Relaxed structures from a DFT study of Ca on C's site in SiC (P63mc)

They can include metastable forms and reference structures, such as a clean host or a free molecule. Learned potentials proposed many of the starting structures, and made any amorphous part.

A periodic cell (C47CaSi48), relaxed in HSE06:
96
Lattice="0 0 10.0772 9.2335 5.3309 0 0 10.6619 0" pbc="T T T"
Si 0.013 5.333 0.003
Si 6.173 5.341 0.014
Si 1.55 7.988 0.019
Si 4.604 8.014 -0.001
Si 3.087 10.672 0.003
Si 6.154 10.676 0.019
Si 7.704 13.308 -0.001
C 1.767 2.796 1.704
C 0.023 5.336 1.886
C 3.12 5.362 1.879
C 6.195 5.354 1.928
C 1.555 7.999 1.903
C 4.59 8.039 1.885
C 7.742 8.029 1.881
C 0.051 10.686 1.881
C 3.093 10.679 1.886
C 6.166 10.674 1.903
C 4.665 13.348 1.879
C 7.718 13.283 1.884
Si 0.322 1.963 2.262
Si 1.583 4.485 2.51
Si 4.635 4.453 2.529
Si 0.03 7.097 2.536
Si 3.081 7.115 2.539
Si 6.09 7.181 2.479
Si 1.571 9.776 2.541
Si 4.621 9.805 2.536
Si 7.712 9.8 2.54
Si 6.163 12.44 2.539
Si 3.137 12.456 2.51
Si 7.724 15.011 2.479
Ca 8.089 6.449 3.731
C 3.003 1.767 4.384
C 1.494 4.382 4.384
C 4.599 4.433 4.416
C 0.001 7.106 4.425
C 3.082 7.059 4.426
C 1.634 9.659 4.429
C 4.616 9.775 4.426
C 7.643 9.913 4.428
C 6.116 12.468 4.426
C 6.125 7.158 4.467
C 7.722 15.053 4.467
Si 1.185 2.461 4.866
Si 4.55 2.656 5.024
Si 0.012 5.333 5.03
Si 3.036 5.277 5.024
Si 3.086 10.67 5.03
Si 6.107 5.302 5.094
Si 1.562 7.932 5.054
Si 4.589 8.002 5.068
Si 6.112 10.713 5.054
Si 7.686 13.3 5.068
Si 7.659 8.259 5.242
Si 0.208 10.501 5.24
C 1.474 2.628 6.867
C 4.603 2.658 6.907
C 3.065 5.322 6.907
C 1.532 7.976 6.944
C 3.07 10.662 6.926
C 6.135 10.665 6.943
C 9.23 10.655 6.926
C 6.147 5.326 6.958
C 4.593 7.996 6.953
C 7.683 13.306 6.953
C 7.64 8.034 7.066
C 0.005 10.596 7.066
Si 3.046 3.535 7.475
Si 1.54 0.892 7.569
Si 0.004 3.552 7.569
Si 1.537 6.203 7.562
Si 4.599 6.215 7.567
Si 7.693 6.218 7.586
Si 3.059 8.886 7.567
Si 6.107 8.906 7.617
Si 7.687 11.532 7.566
Si 4.602 11.556 7.562
Si 6.143 14.202 7.567
Si 9.228 14.163 7.617
C 3.129 3.583 9.361
C 1.562 0.901 9.454
C 0.022 3.567 9.454
C 1.553 6.218 9.458
C 4.632 6.233 9.465
C 7.708 6.227 9.478
C 0.01 8.86 9.495
C 3.07 8.896 9.459
C 6.139 8.906 9.495
C 7.701 11.538 9.458
C 4.623 11.563 9.457
C 6.175 14.222 9.465
Si 1.614 2.709 9.961
Si 4.628 2.68 10.062
Si 3.096 5.333 10.062
Si 7.705 8.017 10.073
Si 0.023 10.661 10.073

A periodic cell (C47CaSi48, charge -1, net moment 1 μB), relaxed in HSE06:
96
Lattice="0 0 10.0772 9.2335 5.3309 0 0 10.6619 0" pbc="T T T"
Si 0.088 1.771 1.551
C 7.688 8.011 1.822
C 1.657 2.701 1.862
C 0.053 5.319 1.867
C 3.132 5.328 1.878
C 6.202 5.316 1.871
C 1.587 7.98 1.882
C 4.639 8 1.865
C 0.048 10.598 1.882
C 3.115 10.659 1.871
C 6.193 10.663 1.87
C 4.673 13.317 1.879
C 7.743 13.312 1.883
Si 1.598 4.439 2.519
Si 4.661 4.427 2.507
Si 0.05 7.095 2.508
Si 3.12 7.096 2.518
Si 6.148 7.1 2.464
Si 1.592 9.753 2.516
Si 4.652 9.775 2.499
Si 7.729 9.783 2.475
Si 3.133 12.432 2.517
Si 6.204 12.431 2.517
Si 7.743 15.081 2.51
Ca 8.571 7.227 3.912
C 1.611 4.435 4.408
C 4.679 4.425 4.397
C 0.054 7.087 4.399
C 3.138 7.079 4.405
C 6.163 7.075 4.374
C 1.662 9.686 4.405
C 4.652 9.781 4.372
C 7.769 9.777 4.361
C 3.178 12.417 4.403
C 6.223 12.435 4.406
C 7.77 15.109 4.412
Si 0.067 5.307 5.018
Si 3.144 5.312 5.026
Si 6.205 5.312 5.031
Si 1.611 7.936 5.03
Si 3.15 10.65 5.019
Si 4.689 13.314 5.026
Si 7.758 13.313 5.028
Si 1.64 2.614 5.077
Si 4.647 8.022 5.059
Si 6.182 10.651 5.051
Si 0.179 10.486 5.155
Si 7 8.424 5.395
C 0.046 5.319 6.897
C 3.131 5.315 6.912
C 6.2 5.317 6.904
C 1.585 7.968 6.917
C 3.14 10.645 6.903
C 6.198 10.705 6.949
C 4.673 13.323 6.911
C 7.751 13.318 6.914
C 1.627 2.656 6.958
C 4.612 7.968 6.954
C 7.769 7.959 6.998
C 0.073 10.601 6.995
Si 0.074 3.547 7.528
Si 1.594 6.196 7.544
Si 7.747 6.178 7.538
Si 6.153 8.902 7.545
Si 1.615 11.534 7.55
Si 6.212 14.198 7.544
Si 3.15 3.551 7.551
Si 4.656 6.208 7.555
Si 0.055 8.834 7.577
Si 3.107 8.868 7.56
Si 7.744 11.547 7.554
Si 4.663 11.56 7.56
C 0.06 3.589 9.395
C 3.158 3.56 9.43
C 1.599 6.208 9.44
C 4.669 6.21 9.447
C 7.71 6.176 9.4
C 0.053 8.843 9.45
C 3.116 8.877 9.45
C 6.179 8.893 9.436
C 1.63 11.522 9.41
C 4.661 11.547 9.45
C 7.748 11.541 9.447
C 6.212 14.195 9.44
Si 1.594 2.659 10.009
Si 7.755 7.978 9.987
Si 0.053 10.664 10.022
Si 0.057 5.327 10.051
Si 3.132 5.32 10.068
Si 6.201 5.309 10.051
Si 1.588 7.98 10.074
Si 4.66 7.994 10.053
Si 3.128 10.652 10.062
Si 6.2 10.654 10.059
Si 4.667 13.318 10.069
Si 7.747 13.312 10.072

A periodic cell (C47CaSi48, charge -2), relaxed in HSE06:
96
Lattice="0 0 10.0772 9.2335 5.3309 0 0 10.6619 0" pbc="T T T"
Si 3.093 5.336 0.009
Si 1.547 8.002 0.003
Si 6.167 10.664 0.003
Si 4.631 13.334 0.009
Si 0.06 1.81 1.626
C 1.643 2.723 1.868
C 0.019 5.323 1.874
C 6.158 5.33 1.88
C 3.097 5.35 1.895
C 1.555 7.998 1.891
C 4.613 8.014 1.887
C 7.66 8.018 1.895
C 0.003 10.617 1.895
C 3.083 10.679 1.874
C 6.167 10.672 1.89
C 4.645 13.331 1.896
C 7.71 13.313 1.887
Si 4.62 4.442 2.525
Si 1.565 4.457 2.538
Si 0.02 7.097 2.517
Si 3.088 7.119 2.546
Si 6.125 7.114 2.498
Si 1.557 9.776 2.514
Si 4.62 9.793 2.516
Si 7.707 9.785 2.515
Si 6.173 12.438 2.546
Si 3.105 12.45 2.538
Si 7.686 15.072 2.498
Ca 8.579 6.73 4.059
C 4.623 4.444 4.414
C 7.657 4.439 4.391
C 1.587 4.483 4.419
C 0.026 7.074 4.387
C 3.105 7.127 4.43
C 6.135 7.074 4.391
C 1.612 9.775 4.377
C 4.603 9.811 4.387
C 7.736 9.832 4.377
C 6.187 12.447 4.43
C 3.138 12.456 4.418
Si 1.549 2.67 5.048
Si 0.04 5.325 5.026
Si 3.101 5.357 5.04
Si 3.094 10.696 5.026
Si 4.652 13.33 5.041
Si 6.132 5.316 5.054
Si 1.536 7.986 5.065
Si 4.638 8.055 5.079
Si 6.148 10.659 5.066
Si 7.757 13.313 5.078
Si 7.039 8.422 5.352
Si 0.042 9.878 5.351
C 4.633 2.677 6.928
C 0.011 5.339 6.916
C 3.098 5.335 6.928
C 6.159 5.331 6.928
C 3.093 10.664 6.915
C 0.013 0.026 7.011
C 1.591 2.694 6.962
C 1.58 7.97 6.964
C 4.592 7.989 6.969
C 7.726 7.991 7.012
C 6.156 10.708 6.964
C 7.678 13.307 6.969
Si 1.569 0.913 7.544
Si 0.039 3.564 7.545
Si 0.014 8.849 7.545
Si 6.133 8.912 7.544
Si 3.11 3.57 7.558
Si 1.564 6.21 7.569
Si 4.615 6.23 7.571
Si 7.698 6.219 7.563
Si 3.082 8.884 7.579
Si 4.624 11.573 7.569
Si 7.698 11.551 7.579
Si 6.167 14.205 7.571
C 0.022 3.599 9.417
C 3.123 3.577 9.444
C 7.667 6.201 9.427
C 1.59 11.543 9.417
C 1.559 6.22 9.462
C 4.627 6.231 9.463
C 0.017 8.87 9.455
C 3.087 8.896 9.469
C 6.153 8.903 9.455
C 7.712 11.549 9.469
C 4.63 11.564 9.462
C 6.173 14.215 9.463
Si 0.012 0.029 10.04
Si 1.557 2.674 10.029
Si 7.728 7.989 10.039
Si 0.02 5.335 10.07
Si 6.157 5.329 10.067
Si 4.631 8.015 10.075
Si 3.094 10.674 10.07
Si 7.719 13.327 10.075

A periodic cell (C47CaSi48), relaxed in HSE06:
96
Lattice="0 0 10.0772 9.2335 5.3309 0 0 10.6619 0" pbc="T T T"
Si 4.622 2.678 0.008
Si 0.007 5.346 0.004
Si 3.087 5.342 0.008
Si 1.552 7.998 0.009
Si 4.62 8.01 0.011
Si 6.155 10.675 0.013
Si 7.696 13.324 0.004
Si 0.031 1.821 1.559
C -0.001 10.612 1.848
C 1.617 2.71 1.878
C 4.628 2.673 1.896
C 0.006 5.33 1.894
C 3.088 5.343 1.895
C 6.16 5.336 1.896
C 1.55 7.988 1.896
C 4.619 8.006 1.9
C 7.657 8.029 1.899
C 3.08 10.671 1.892
C 6.155 10.671 1.897
C 7.697 13.304 1.891
Si 3.091 1.79 2.535
Si 4.615 4.447 2.524
Si 1.55 4.454 2.533
Si 0.009 7.101 2.519
Si 3.092 7.109 2.526
Si 6.151 7.122 2.526
Si 1.55 9.758 2.492
Si 4.621 9.782 2.525
Si 7.693 9.791 2.533
Si 6.148 12.437 2.526
Si 7.678 15.06 2.48
Ca 8.971 6.466 3.911
C 3.084 1.799 4.424
C 1.557 4.5 4.421
C 4.623 4.462 4.415
C 0.011 7.12 4.407
C 3.115 7.118 4.418
C 6.198 7.127 4.43
C 1.563 9.778 4.398
C 4.616 9.786 4.416
C 7.67 9.89 4.424
C 6.13 12.456 4.417
C 7.674 15.072 4.412
Si 4.607 2.691 5.046
Si 0.014 5.362 5.041
Si 3.094 5.35 5.046
Si 1.577 7.955 5.046
Si 4.639 8.015 5.048
Si 3.087 10.691 5.041
Si 6.125 10.707 5.05
Si 1.53 2.741 5.101
Si 6.151 5.343 5.055
Si 7.673 13.273 5.053
Si 7.625 8.208 5.182
Si 0.02 9.853 5.404
C 4.621 2.68 6.93
C 3.089 5.347 6.93
C 6.154 5.337 6.923
C 0.006 5.353 6.921
C 1.563 7.993 6.945
C 4.624 8.01 6.932
C 3.085 10.669 6.916
C 6.146 10.68 6.936
C 7.681 13.318 6.949
C 1.56 2.7 6.979
C 9.232 5.345 7.018
C 7.671 8.046 7.019
Si 1.57 0.911 7.551
Si 0.013 3.588 7.574
Si 3.1 3.579 7.572
Si 6.154 3.56 7.572
Si 1.553 6.219 7.573
Si 4.619 6.236 7.567
Si 7.669 6.241 7.559
Si 0.004 8.831 7.627
Si 3.09 8.895 7.57
Si 6.129 8.919 7.6
Si 7.692 11.546 7.574
Si 4.616 11.57 7.567
C 0.012 3.61 9.433
C 3.115 3.583 9.447
C 7.656 6.215 9.417
C 1.59 11.545 9.413
C 6.165 3.562 9.464
C 1.549 6.227 9.464
C 4.621 6.237 9.461
C 0.008 8.866 9.479
C 3.084 8.894 9.463
C 6.135 8.914 9.469
C 4.625 11.568 9.46
C 7.697 11.553 9.464
Si 0.005 0.037 10.015
Si 1.556 2.681 10.024
Si 7.707 8.006 10.037
Si 6.152 5.339 10.072
Si 3.091 10.672 10.072

A periodic cell (C47CaSi48, charge +4), relaxed in DD-RSH-CAM:
96
Lattice="0 0 10.0772 9.2335 5.3309 0 0 10.6619 0" pbc="T T T"
Si 0.003 5.345 0.024
Si 6.145 5.325 0.012
Si 3.095 5.352 0.018
Si 1.554 7.968 0.022
Si 4.585 8.003 0.013
Si 3.09 10.659 0.022
Si 6.138 10.687 0.023
Si 4.642 13.332 0.019
Si 7.682 13.293 0.011
Si 0.085 1.83 1.438
C 1.597 2.7 1.833
C 7.693 7.998 1.81
C 0.001 10.653 1.797
C 4.618 2.667 1.905
C 0.003 5.332 1.906
C 3.081 5.334 1.904
C 6.158 5.332 1.915
C 1.535 7.997 1.906
C 4.6 8.012 1.9
C 3.079 10.665 1.906
C 6.155 10.656 1.906
C 7.697 13.298 1.897
Si 4.606 4.437 2.538
Si 1.537 4.457 2.53
Si 0.007 7.1 2.535
Si 3.072 7.104 2.53
Si 6.107 7.121 2.474
Si 1.551 9.772 2.495
Si 4.614 9.783 2.537
Si 7.701 9.786 2.503
Si 3.085 12.432 2.53
Si 6.144 12.431 2.53
Si 7.676 15.045 2.464
Ca 8.57 6.679 3.681
C 3.048 1.786 4.423
C 1.536 4.438 4.422
C 4.631 4.455 4.426
C 0.007 7.109 4.428
C 3.102 7.101 4.417
C 6.22 7.137 4.433
C 1.568 9.768 4.413
C 4.615 9.785 4.428
C 7.698 9.823 4.417
C 6.143 12.458 4.417
C 7.738 15.126 4.429
Si 1.531 2.686 5.13
Si 4.6 2.682 5.053
Si 0.023 5.343 5.063
Si 3.087 5.323 5.053
Si 6.148 5.329 5.083
Si 1.568 7.938 5.052
Si 4.595 8.019 5.058
Si 3.092 10.683 5.063
Si 6.118 10.713 5.054
Si 7.687 13.282 5.057
Si 7.424 8.281 5.315
Si 0.082 10.196 5.332
C 4.621 2.667 6.93
C 0.001 5.328 6.949
C 3.082 5.338 6.93
C 6.155 5.331 6.949
C 1.542 7.986 6.933
C 4.608 7.999 6.935
C 3.074 10.665 6.947
C 6.146 10.67 6.934
C 7.689 13.317 6.935
C 1.546 2.673 6.994
C 7.672 8.02 7.066
C 0.005 10.632 7.059
Si 0.02 3.572 7.596
Si 3.113 3.576 7.553
Si 1.549 6.208 7.576
Si 4.61 6.225 7.576
Si 7.668 6.208 7.586
Si -0.001 8.793 7.616
Si 3.069 8.887 7.575
Si 6.084 8.928 7.611
Si 7.689 11.538 7.576
Si 1.564 11.562 7.588
Si 4.611 11.565 7.576
Si 6.154 14.208 7.575
C 3.157 3.6 9.432
C 1.538 0.902 9.488
C 0.011 3.548 9.493
C 1.548 6.207 9.468
C 4.627 6.236 9.47
C 7.696 6.22 9.469
C 0.002 8.807 9.466
C 3.061 8.89 9.466
C 6.091 8.926 9.466
C 7.69 11.531 9.465
C 4.609 11.565 9.468
C 6.174 14.216 9.469
Si 1.659 2.736 9.962
Si 7.606 8.043 9.969
Si 9.23 15.893 9.964

A periodic cell (C47CaSi48, charge +3, net moment 1 μB), relaxed in DD-RSH-CAM:
96
Lattice="0 0 10.0772 9.2335 5.3309 0 0 10.6619 0" pbc="T T T"
Si 0.027 0.017 0.012
Si 6.163 5.335 0.018
Si 1.563 7.99 0.011
Si 4.622 8.001 0.017
Si 7.723 8.011 0.012
Si 6.162 10.686 0.012
Si 7.702 13.329 0.016
C 1.644 2.726 1.809
C 0.047 0.039 1.93
C 4.656 2.69 1.858
C 0.019 5.344 1.88
C 3.119 5.352 1.858
C 6.191 5.351 1.917
C 1.568 8.001 1.892
C 4.651 8.013 1.901
C 7.752 8.017 1.93
C 3.099 10.671 1.88
C 6.174 10.685 1.892
C 7.726 13.349 1.901
Si 0.16 1.869 2.427
Si 1.581 4.489 2.467
Si 4.641 4.456 2.499
Si 0.025 7.117 2.505
Si 3.111 7.113 2.492
Si 6.189 7.132 2.519
Si 1.573 9.772 2.505
Si 4.637 9.791 2.506
Si 7.71 9.803 2.505
Si 3.14 12.452 2.467
Si 6.177 12.465 2.492
Si 7.732 15.121 2.519
C 4.629 4.449 4.397
C 1.566 4.501 4.362
C 0.012 7.109 4.41
C 3.109 7.072 4.387
C 6.15 7.12 4.441
C 1.625 9.708 4.401
C 4.625 9.783 4.411
C 7.681 9.878 4.401
C 3.142 12.433 4.362
C 6.141 12.483 4.387
C 7.704 15.094 4.441
Si 1.681 2.747 4.886
Si 4.63 2.69 5.03
Si 0.022 5.34 5.046
Si 3.107 5.33 5.03
Ca 8.587 6.737 5.046
Si 1.609 7.89 5.037
Si 3.097 10.676 5.046
Si 6.099 10.777 5.037
Si 6.12 5.31 5.077
Si 4.545 8.007 5.054
Si 7.669 13.26 5.053
Si 6.976 8.508 5.319
Si 0.086 9.788 5.318
C 1.477 2.63 6.809
C 4.612 2.663 6.906
C 3.074 5.328 6.906
C 6.141 5.322 6.943
C 1.541 7.983 6.93
C 4.597 7.995 6.941
C 3.076 10.66 6.92
C 6.145 10.67 6.93
C 9.231 10.661 6.92
C 7.684 13.311 6.941
C 7.642 8.006 6.967
C 9.216 15.944 6.966
Si 3.071 3.55 7.504
Si 9.228 8.898 7.54
Si 1.548 11.538 7.541
Si 1.543 6.202 7.565
Si 4.601 6.216 7.574
Si 7.643 6.189 7.627
Si 3.069 8.888 7.575
Si 7.693 11.541 7.575
Si 4.604 11.562 7.565
Si 6.146 14.203 7.574
Si 6.092 8.913 7.652
Si 9.227 14.146 7.65
C 1.55 0.901 9.43
C 0.017 3.557 9.43
C 3.096 3.564 9.391
C 1.552 6.223 9.448
C 4.626 11.559 9.448
C 6.175 3.564 9.458
C 4.636 6.231 9.458
C 7.71 6.228 9.485
C 0.017 8.884 9.505
C 3.088 8.891 9.459
C 6.164 8.899 9.506
C 7.705 11.556 9.459
Si 1.577 2.688 10.018
Si 4.629 2.678 10.049
Si 3.095 5.335 10.049
Si 0.012 5.338 10.065
Si 3.09 10.669 10.065

A periodic cell (C47CaSi48, charge +2), relaxed in DD-RSH-CAM:
96
Lattice="0 0 10.0772 9.2335 5.3309 0 0 10.6619 0" pbc="T T T"
Si 6.162 5.335 0.015
Si 1.56 7.99 0.01
Si 4.624 8.005 0.015
Si 7.718 8.012 0.011
Si 0.026 10.673 0.01
Si 6.162 10.683 0.011
Si 7.706 13.329 0.015
C 1.641 2.724 1.81
C 0.048 0.036 1.927
C 4.656 2.69 1.858
C 0.02 5.343 1.874
C 6.189 5.35 1.909
C 3.119 5.352 1.858
C 1.569 8 1.892
C 4.652 8.013 1.901
C 7.75 8.018 1.927
C 3.098 10.673 1.874
C 6.175 10.686 1.893
C 7.727 13.349 1.901
Si 0.156 1.867 2.441
Si 1.581 4.488 2.468
Si 4.641 4.456 2.5
Si 7.731 4.462 2.523
Si 0.026 7.113 2.509
Si 3.112 7.115 2.502
Si 6.191 7.129 2.523
Si 1.574 9.772 2.51
Si 4.635 9.794 2.509
Si 7.711 9.803 2.51
Si 3.138 12.452 2.469
Si 6.179 12.465 2.502
C 4.628 4.448 4.396
C 1.568 4.498 4.363
C 0.015 7.096 4.407
C 3.112 7.078 4.395
C 6.149 7.109 4.437
C 1.632 9.707 4.397
C 4.616 9.793 4.408
C 7.685 9.881 4.398
C 3.14 12.436 4.364
C 6.148 12.483 4.395
C 7.695 15.099 4.438
Si 1.683 2.748 4.891
Si 4.636 2.689 5.029
Si 0.02 5.336 5.041
Si 3.109 5.335 5.028
Si 1.602 7.903 5.042
Si 3.093 10.676 5.041
Si 6.108 10.764 5.042
Si 6.122 5.311 5.069
Ca 8.583 6.739 5.056
Si 4.562 8.016 5.059
Si 7.687 13.271 5.058
Si 6.973 8.5 5.322
Si 0.081 9.793 5.319
C 1.482 2.633 6.808
C 4.61 2.666 6.905
C 3.075 5.325 6.905
C 6.142 5.323 6.941
C 1.55 7.974 6.938
C 4.59 7.993 6.947
C 3.073 10.66 6.92
C 6.141 10.682 6.938
C 9.23 10.659 6.92
C 7.679 13.307 6.947
C 7.64 8.001 6.977
C 9.21 15.946 6.976
Si 3.071 3.55 7.499
Si 9.225 8.893 7.537
Si 1.541 11.539 7.537
Si 1.546 6.2 7.564
Si 4.601 6.22 7.57
Si 7.649 6.192 7.627
Si 3.069 8.882 7.575
Si 6.096 8.912 7.63
Si 7.688 11.544 7.574
Si 4.604 11.565 7.564
Si 6.149 14.202 7.57
Si 9.227 14.15 7.628
C 1.548 0.902 9.429
C 0.017 3.554 9.429
C 3.095 3.563 9.39
C 1.552 6.22 9.448
C 4.624 11.56 9.449
C 4.635 6.232 9.456
C 7.709 6.227 9.487
C 0.018 8.88 9.496
C 3.087 8.893 9.46
C 6.161 8.902 9.497
C 7.706 11.554 9.46
C 6.175 14.225 9.456
Si 1.575 2.686 10.019
Si 4.629 2.677 10.049
Si 3.095 5.335 10.049
Si 0.012 5.336 10.063
Si 3.088 10.67 10.064

A periodic cell (C47CaSi48, charge +1, net moment 1 μB), relaxed in DD-RSH-CAM:
96
Lattice="0 0 10.0772 9.2335 5.3309 0 0 10.6619 0" pbc="T T T"
Si 6.165 5.337 0.012
Si 1.556 7.989 0.006
Si 4.621 8.008 0.01
Si 6.158 10.68 0.006
Si 7.707 13.326 0.009
C 1.61 2.706 1.825
C 4.646 2.684 1.871
C 0.016 5.335 1.877
C 3.108 5.346 1.87
C 6.184 5.347 1.905
C 1.562 7.994 1.888
C 4.639 8.011 1.895
C 7.713 8.026 1.87
C 0.035 10.663 1.871
C 3.09 10.674 1.878
C 6.166 10.682 1.889
C 7.719 13.339 1.895
Si 0.087 1.827 2.451
Si 1.569 4.463 2.489
Si 4.637 4.454 2.506
Si 0.021 7.105 2.507
Si 3.104 7.111 2.504
Si 6.189 7.134 2.51
Si 1.557 9.774 2.496
Si 4.625 9.792 2.507
Si 7.704 9.788 2.497
Si 3.111 12.455 2.489
Si 6.172 12.459 2.504
Si 7.733 15.119 2.509
C 1.579 4.501 4.381
C 4.634 4.452 4.401
C 0.018 7.093 4.403
C 3.115 7.084 4.396
C 6.154 7.112 4.424
C 1.626 9.719 4.388
C 4.614 9.797 4.404
C 7.692 9.874 4.388
C 3.148 12.445 4.381
C 6.154 12.481 4.396
C 7.697 15.1 4.425
Si 1.665 2.739 4.964
Si 4.636 2.69 5.033
Si 0.029 5.329 5.036
Si 3.11 5.335 5.033
Ca 8.622 6.754 5.036
Si 1.601 7.91 5.037
Si 3.091 10.687 5.036
Si 6.112 10.759 5.037
Si 6.134 5.318 5.061
Si 4.568 8.021 5.051
Si 7.693 13.273 5.052
Si 6.978 8.499 5.318
Si 0.077 9.788 5.318
C 1.538 2.665 6.893
C 4.619 2.672 6.915
C 0.002 5.33 6.92
C 3.085 5.329 6.914
C 6.149 5.327 6.937
C 1.559 7.974 6.934
C 4.596 7.996 6.941
C 3.078 10.664 6.92
C 6.145 10.69 6.934
C 7.683 13.31 6.942
C 7.662 8.005 6.972
C 9.224 15.96 6.973
Si 0.014 3.564 7.549
Si 3.084 3.557 7.536
Si 1.554 11.557 7.549
Si 1.554 6.202 7.564
Si 4.607 6.223 7.569
Si 7.659 6.198 7.615
Si 0.003 8.822 7.612
Si 3.074 8.886 7.571
Si 6.101 8.918 7.614
Si 7.694 11.546 7.571
Si 4.609 11.571 7.564
Si 6.155 14.204 7.569
C 1.549 0.899 9.435
C 0.014 3.557 9.435
C 3.105 3.569 9.421
C 1.553 6.216 9.451
C 4.634 6.232 9.457
C 7.707 6.226 9.473
C 0.017 8.87 9.475
C 3.084 8.894 9.459
C 6.151 8.906 9.475
C 4.622 11.563 9.451
C 7.705 11.551 9.458
C 6.176 14.224 9.457
Si 1.57 2.683 10.04
Si 4.629 2.679 10.064
Si 0.013 5.331 10.069
Si 3.096 5.334 10.064
Si 7.706 8.017 10.074
Si 0.023 10.662 10.073
Si 3.084 10.673 10.069

A periodic cell (C47CaSi48), relaxed in DD-RSH-CAM:
96
Lattice="0 0 10.0772 9.2335 5.3309 0 0 10.6619 0" pbc="T T T"
Si 0.013 5.333 0.003
Si 6.173 5.341 0.013
Si 1.55 7.988 0.019
Si 4.604 8.014 -0.001
Si 3.087 10.672 0.002
Si 6.154 10.676 0.019
C 1.769 2.798 1.702
C 0.023 5.336 1.886
C 3.119 5.362 1.879
C 6.193 5.353 1.927
C 1.555 7.999 1.903
C 4.588 8.04 1.884
C 7.74 8.029 1.881
C 0.051 10.685 1.881
C 3.093 10.679 1.885
C 6.166 10.675 1.903
C 4.665 13.348 1.879
C 7.718 13.281 1.884
Si 0.323 1.964 2.257
Si 1.583 4.485 2.51
Si 4.634 4.453 2.53
Si 0.03 7.096 2.536
Si 3.081 7.114 2.54
Si 6.088 7.181 2.478
Si 1.571 9.775 2.541
Si 4.621 9.806 2.537
Si 7.712 9.8 2.54
Si 6.163 12.44 2.54
Si 3.137 12.455 2.51
Si 7.723 15.01 2.478
Ca 8.083 6.446 3.727
C 3.004 1.767 4.385
C 1.494 4.382 4.385
C 4.599 4.432 4.417
C 0.001 7.106 4.426
C 3.082 7.059 4.427
C 1.635 9.658 4.429
C 4.616 9.775 4.426
C 7.643 9.915 4.428
C 6.117 12.468 4.427
C 6.124 7.159 4.466
C 7.722 15.053 4.466
Si 1.187 2.462 4.867
Si 4.551 2.656 5.024
Si 0.012 5.334 5.03
Si 3.037 5.278 5.024
Si 3.087 10.67 5.03
Si 6.106 5.302 5.094
Si 1.562 7.932 5.053
Si 4.589 8.002 5.068
Si 6.112 10.714 5.053
Si 7.686 13.301 5.068
Si 7.657 8.262 5.245
Si 0.21 10.498 5.243
C 1.475 2.628 6.868
C 4.604 2.658 6.907
C 3.065 5.322 6.907
C 1.532 7.977 6.944
C 3.071 10.661 6.926
C 6.135 10.665 6.943
C 9.23 10.655 6.926
C 6.147 5.326 6.958
C 4.593 7.996 6.953
C 7.683 13.306 6.953
C 7.639 8.034 7.069
C 0.005 10.595 7.068
Si 3.047 3.536 7.476
Si 1.541 0.892 7.569
Si 0.004 3.553 7.569
Si 1.538 6.203 7.562
Si 4.599 6.215 7.567
Si 7.693 6.218 7.586
Si 3.059 8.886 7.567
Si 6.107 8.906 7.618
Si 7.687 11.533 7.566
Si 4.603 11.556 7.562
Si 6.143 14.202 7.567
Si 9.228 14.163 7.618
C 3.13 3.584 9.361
C 1.562 0.901 9.454
C 0.023 3.567 9.454
C 1.553 6.218 9.458
C 4.632 6.234 9.465
C 7.708 6.227 9.477
C 0.011 8.86 9.496
C 3.07 8.896 9.459
C 6.139 8.906 9.496
C 7.701 11.538 9.458
C 4.623 11.563 9.458
C 6.176 14.222 9.465
Si 1.615 2.709 9.961
Si 4.628 2.68 10.062
Si 3.096 5.333 10.062
Si 7.705 8.017 10.072
Si 0.023 10.661 10.073
Si 7.704 13.308 10.076

A periodic cell (C47CaSi48, charge -1, net moment 1 μB), relaxed in DD-RSH-CAM:
96
Lattice="0 0 10.0772 9.2335 5.3309 0 0 10.6619 0" pbc="T T T"
Si 0.089 1.771 1.55
C 7.689 8.01 1.822
C 1.657 2.702 1.861
C 0.052 5.319 1.867
C 3.132 5.329 1.878
C 6.202 5.316 1.87
C 1.587 7.98 1.881
C 4.639 8 1.865
C 0.048 10.598 1.882
C 3.115 10.659 1.871
C 6.194 10.663 1.871
C 4.673 13.317 1.879
C 7.743 13.312 1.883
Si 1.598 4.44 2.519
Si 4.661 4.427 2.507
Si 0.05 7.095 2.508
Si 3.119 7.096 2.517
Si 6.148 7.1 2.464
Si 1.592 9.753 2.516
Si 4.652 9.775 2.5
Si 7.729 9.782 2.475
Si 3.133 12.432 2.517
Si 6.204 12.432 2.517
Si 7.743 15.081 2.509
Ca 8.57 7.225 3.912
C 1.61 4.437 4.407
C 4.679 4.425 4.397
C 0.054 7.087 4.399
C 3.138 7.079 4.405
C 6.164 7.076 4.375
C 1.663 9.686 4.405
C 4.652 9.781 4.373
C 7.769 9.776 4.361
C 3.178 12.417 4.403
C 6.223 12.435 4.407
C 7.768 15.109 4.411
Si 0.067 5.307 5.018
Si 3.144 5.313 5.026
Si 6.205 5.312 5.031
Si 1.611 7.936 5.029
Si 3.15 10.65 5.019
Si 4.689 13.314 5.026
Si 7.758 13.314 5.028
Si 1.641 2.615 5.076
Si 4.646 8.021 5.059
Si 6.182 10.653 5.051
Si 0.178 10.482 5.157
Si 7 8.424 5.397
C 0.046 5.319 6.897
C 3.131 5.315 6.912
C 6.2 5.317 6.904
C 1.585 7.968 6.917
C 3.14 10.645 6.903
C 6.198 10.704 6.948
C 4.673 13.323 6.911
C 7.751 13.318 6.913
C 1.627 2.656 6.958
C 4.612 7.968 6.954
C 7.769 7.959 7
C 0.073 10.601 6.996
Si 0.074 3.548 7.528
Si 1.594 6.196 7.544
Si 7.747 6.178 7.539
Si 6.152 8.903 7.548
Si 1.615 11.534 7.55
Si 6.212 14.198 7.544
Si 3.151 3.551 7.55
Si 4.656 6.208 7.555
Si 0.055 8.833 7.577
Si 3.108 8.868 7.56
Si 7.743 11.548 7.554
Si 4.664 11.56 7.56
C 0.06 3.588 9.396
C 3.16 3.561 9.43
C 1.599 6.207 9.44
C 4.669 6.211 9.447
C 7.71 6.176 9.4
C 0.053 8.842 9.45
C 3.115 8.877 9.45
C 6.179 8.893 9.437
C 1.629 11.522 9.411
C 7.748 11.54 9.448
C 6.212 14.195 9.44
C 4.661 11.547 9.45
Si 1.596 2.66 10.008
Si 7.754 7.978 9.987
Si 0.052 10.661 10.02
Si 0.057 5.327 10.051
Si 3.133 5.32 10.068
Si 6.2 5.309 10.051
Si 1.589 7.979 10.073
Si 4.659 7.994 10.054
Si 3.128 10.652 10.062
Si 6.199 10.655 10.06
Si 4.668 13.318 10.069
Si 7.747 13.311 10.071
